Relaxed structures: In0.1875Ga0.8125Sb/In0.25Al0.75As0.1875Sb0.8125 on GaSb(001)

Each layer is strained to the substrate's lattice, and an alloy is one quasirandom cell.

A superlattice of the two layers (Al17As4Ga20In11Sb44), relaxed in r2SCAN:
96
Lattice="8.6394 0 0 0 8.6394 0 0 0 37.4144" pbc="T T T"
Ga 0.039 4.351 0.82
Ga 4.292 4.357 0.843
Ga 4.321 8.598 0.835
In 8.638 8.615 0.846
Sb 6.472 4.341 2.339
Sb 2.176 4.342 2.401
Sb 2.265 8.625 2.457
Sb 6.375 8.624 2.454
Ga 2.219 2.176 3.929
Ga 6.425 2.19 3.908
Ga 6.428 6.454 3.942
Ga 2.214 6.469 3.968
Sb 8.637 2.161 5.342
Sb 8.635 6.479 5.372
Sb 4.326 2.176 5.544
Sb 4.327 6.465 5.564
Ga 4.323 0.004 7.097
In 8.634 0.008 7.086
Ga 4.32 4.316 7.094
In 8.637 4.312 7.088
Sb 2.244 0.001 8.726
Sb 6.393 0.001 8.729
Sb 2.259 4.317 8.707
Sb 6.378 4.317 8.709
Ga 2.21 2.173 10.238
Ga 6.426 2.171 10.237
Ga 2.209 6.464 10.24
Ga 6.428 6.466 10.238
Sb 8.635 2.245 11.683
Sb 8.635 6.393 11.695
Sb 4.32 2.153 11.828
Sb 4.321 6.484 11.835
In 0.001 0.006 13.322
Ga 4.326 4.313 13.338
Ga 8.628 4.312 13.321
Ga 4.316 0.004 13.366
Sb 2.167 4.307 14.842
Sb 6.466 4.305 14.886
Sb 2.236 0.008 14.965
Sb 6.399 0.009 14.96
Ga 2.19 2.197 16.442
Ga 2.192 6.437 16.399
Ga 6.441 6.465 16.426
Ga 6.441 2.167 16.475
Sb 0.012 2.22 17.934
Sb 0.009 6.406 17.869
Sb 4.301 6.465 17.991
Sb 4.295 2.156 18.051
Al 8.629 4.342 19.504
Al 4.326 4.336 19.559
In 0.097 8.604 19.567
Al 4.204 8.604 19.592
Sb 2.142 4.403 21.049
Sb 6.495 4.389 21.092
As 2.246 8.548 21.109
Sb 6.398 8.57 21.086
In 2.162 2.084 22.623
Al 2.176 6.571 22.596
Al 6.48 6.502 22.696
In 6.495 2.14 22.756
Sb 0.031 6.524 24.2
Sb 4.303 6.507 24.204
Sb 4.28 2.124 24.408
Sb 0.054 2.121 24.451
Al 0 4.398 25.815
Al 4.322 4.368 25.77
Al 0.103 8.556 25.93
Al 4.229 8.577 25.887
Sb 2.19 4.446 27.297
As 2.187 8.503 27.303
Sb 6.447 4.36 27.371
Sb 6.464 8.604 27.368
In 2.18 2.073 28.771
Al 6.453 2.147 28.881
Al 2.274 6.579 28.861
Al 6.349 6.502 28.97
Sb 0.028 6.447 30.293
Sb 8.589 2.198 30.432
As 4.274 6.542 30.373
Sb 4.362 2.117 30.505
Al 4.298 4.477 31.781
Al 0.015 4.376 31.914
Al 4.239 8.493 31.961
In 0.077 8.584 32.063
Sb 2.205 4.427 33.396
Sb 6.435 4.459 33.369
As 2.29 8.521 33.507
Sb 6.366 8.526 33.555
In 2.239 2.098 34.967
In 6.424 2.227 35.046
Al 2.207 6.55 35.002
Al 6.456 6.433 35.132
Sb 0.044 6.409 36.562
Sb 0.032 2.241 36.664
Sb 4.296 6.471 36.669
Sb 4.305 2.162 36.818
